Relaxed surfaces of CaNi5 (P6/mmm)

Miller indices refer to the conventional cell with roughly a = 4.9 Å, c = 3.9 Å. A slab's termination, or an adsorbate's site, needn't be the most stable one. Unless it was free, the lattice is the bulk crystal's, which may come from another functional.

A (0001) slab (2 Ca and 10 Ni atoms, net moment 6 μB), relaxed in r2SCAN with the first 6 atoms held:
12
Lattice="4.8849 0 0 -2.4424 4.2304 0 0 0 20.8501" pbc="T T F"
Ca 0 0 6.115
Ni 2.442 1.41 6.33
Ni 0 2.82 6.33
Ni 2.442 0 8.203
Ni -1.221 2.115 8.203
Ni 1.221 2.115 8.203
Ni 2.442 1.41 10.136
Ni 0 2.82 10.136
Ca 0 0 10.223
Ni 2.442 0 12.041
Ni -1.221 2.115 12.041
Ni 1.221 2.115 12.041

A (0001) slab (2 Ca and 10 Ni atoms, net moment 6 μB), relaxed in r2SCAN with the first 6 atoms held:
12
Lattice="4.8849 0 0 -2.4424 4.2304 0 0 0 20.8501" pbc="T T F"
Ni 2.442 0 6.309
Ni -1.221 2.115 6.309
Ni 1.221 2.115 6.309
Ca 0 0 8.203
Ni 2.442 1.41 8.203
Ni 0 2.82 8.203
Ni 2.442 0 10.147
Ni -1.221 2.115 10.147
Ni 1.221 2.115 10.147
Ni 2.442 1.41 12.02
Ni 0 2.82 12.02
Ca 0 0 12.235

A (0001) slab with H added as an adsorbate (2 Ca, 1 H and 10 Ni atoms, net moment 5.3 μB), relaxed in r2SCAN with the first 6 atoms held:
13
Lattice="4.8849 0 0 -2.4424 4.2304 0 0 0 20.8501" pbc="T T F"
Ni 2.442 0 6.309
Ni -1.221 2.115 6.309
Ni 1.221 2.115 6.309
Ca 0 0 8.203
Ni 2.442 1.41 8.203
Ni 0 2.82 8.203
Ni -1.221 2.115 10.094
Ni 2.442 0 10.171
Ni 1.221 2.115 10.171
Ni 2.544 1.469 12.038
Ni -0.102 2.762 12.038
Ca 0 0 12.197
H -1.221 2.115 13.085

A (0001) slab with H added as an adsorbate (2 Ca, 1 H and 10 Ni atoms, net moment 5 μB), relaxed in r2SCAN with the first 6 atoms held:
13
Lattice="4.8849 0 0 -2.4424 4.2304 0 0 0 20.8501" pbc="T T F"
Ca 0 0 6.115
Ni 2.442 1.41 6.33
Ni 0 2.82 6.33
Ni 2.442 0 8.203
Ni -1.221 2.115 8.203
Ni 1.221 2.115 8.203
Ni 2.442 1.41 10.146
Ni 0 2.82 10.133
Ca 0 0 10.216
Ni 2.442 0.002 12.045
Ni 1.223 2.114 12.045
Ni 3.662 2.114 12.045
H 0 2.82 12.979

A (0001) slab with S added as an adsorbate (2 Ca, 10 Ni and 1 S atoms, net moment 6 μB), relaxed in r2SCAN with the first 6 atoms held:
13
Lattice="4.8849 0 0 -2.4424 4.2304 0 0 0 20.8501" pbc="T T F"
Ni 2.442 0 6.309
Ni -1.221 2.115 6.309
Ni 1.221 2.115 6.309
Ca 0 0 8.203
Ni 2.442 1.41 8.203
Ni 0 2.82 8.203
Ni 2.442 0 10.146
Ni -1.221 2.115 10.146
Ni 1.221 2.115 10.132
Ni 2.442 1.41 12.034
Ni 0 2.82 12.034
Ca 0 0 12.394
S 1.221 2.115 13.67
